Relaxed crystal structures

CuMnO3F (Imma), relaxed in r2SCAN:
{"group": "Imma", "cell": {"a": 5.852, "b": 6.045, "c": 6.443}, "sites": [["Cu", "4c", 0.25, 0.25, 0.25], ["Mn", "4e", 0, 0.25, 0.7238], ["O", "4e", 0, 0.25, 0.429], ["O", "8g", 0.25, 0.5556, 0.25], ["F", "4e", 0, 0.25, 0.0103]]}

MnNi3CuIn (R3m), relaxed in r2SCAN:
{"group": "R3m", "cell": {"a": 4.83, "c": 11.526}, "sites": [["Mn", "3a", 0, 0, 0], ["In", "3a", 0, 0, 0.248], ["Cu", "3a", 0, 0, 0.6255], ["Ni", "9b", 0.5, 0.5, 0.1249]]}

MnNi3PtCu (C2), relaxed in r2SCAN:
{"group": "C2", "cell": {"a": 4.464, "b": 7.768, "c": 4.444, "beta": 109.19}, "sites": [["Mn", "2a", 0, 0, 0], ["Cu", "2a", 0, 0.3338, 0], ["Pt", "2a", 0, 0.6661, 0], ["Ni", "2b", 0, 0.4972, 0.5], ["Ni", "2b", 0, 0.1676, 0.5], ["Ni", "2b", 0, 0.8324, 0.5]]}

MgMnNi3Cu (R3m), relaxed in r2SCAN:
{"group": "R3m", "cell": {"a": 4.756, "c": 11.624}, "sites": [["Mn", "3a", 0, 0, 0], ["Mg", "3a", 0, 0, 0.2471], ["Cu", "3a", 0, 0, 0.6229], ["Ni", "9b", 0.4999, 0.5001, 0.1227]]}

YCo3NiCu (P-6m2), relaxed in r2SCAN:
{"group": "P-6m2", "cell": {"a": 4.823, "c": 4.082}, "sites": [["Y", "1a", 0, 0, 0], ["Ni", "1c", "1/3", "2/3", 0], ["Cu", "1e", "2/3", "1/3", 0], ["Co", "3k", 0.4985, 0.5015, 0.5]]}

MnNi3CuZn (C2), relaxed in r2SCAN:
{"group": "C2", "cell": {"a": 4.433, "b": 7.666, "c": 4.344, "beta": 110.05}, "sites": [["Mn", "2a", 0, 0, 0], ["Cu", "2a", 0, 0.3335, 0], ["Zn", "2a", 0, 0.666, 0], ["Ni", "2b", 0, 0.4978, 0.5], ["Ni", "2b", 0, 0.1696, 0.5], ["Ni", "2b", 0, 0.8309, 0.5]]}

Co3PdPtCu (C2), relaxed in r2SCAN:
{"group": "C2", "cell": {"a": 4.549, "b": 7.8, "c": 4.518, "beta": 108.85}, "sites": [["Co", "2a", 0, 0.003, 0], ["Co", "2a", 0, 0.3201, 0], ["Pt", "2a", 0, 0.6679, 0], ["Pd", "2b", 0, 0.4808, 0.5], ["Co", "2b", 0, 0.1541, 0.5], ["Cu", "2b", 0, 0.8257, 0.5]]}

MnNi3CuGa (C2), relaxed in r2SCAN:
{"group": "C2", "cell": {"a": 4.319, "b": 7.721, "c": 4.319, "beta": 105.06}, "sites": [["Mn", "2a", 0, 0, 0], ["Ni", "2a", 0, 0.3306, 0], ["Ni", "2a", 0, 0.6624, 0], ["Ga", "2b", 0, 0.4955, 0.5], ["Ni", "2b", 0, 0.1625, 0.5], ["Cu", "2b", 0, 0.825, 0.5]]}

MnNi3CuGa (C2), relaxed in r2SCAN:
{"group": "C2", "cell": {"a": 4.471, "b": 7.727, "c": 4.322, "beta": 110.35}, "sites": [["Mn", "2a", 0, 0, 0], ["Cu", "2a", 0, 0.3339, 0], ["Ga", "2a", 0, 0.6653, 0], ["Ni", "2b", 0, 0.5, 0.5], ["Ni", "2b", 0, 0.1694, 0.5], ["Ni", "2b", 0, 0.8307, 0.5]]}

Co3NiPtCu (C2), relaxed in r2SCAN:
{"group": "C2", "cell": {"a": 4.39, "b": 7.731, "c": 4.37, "beta": 107.38}, "sites": [["Co", "2a", 0, 0.003, 0], ["Co", "2a", 0, 0.3265, 0], ["Ni", "2a", 0, 0.6691, 0], ["Pt", "2b", 0, 0.4954, 0.5], ["Co", "2b", 0, 0.1602, 0.5], ["Cu", "2b", 0, 0.8279, 0.5]]}
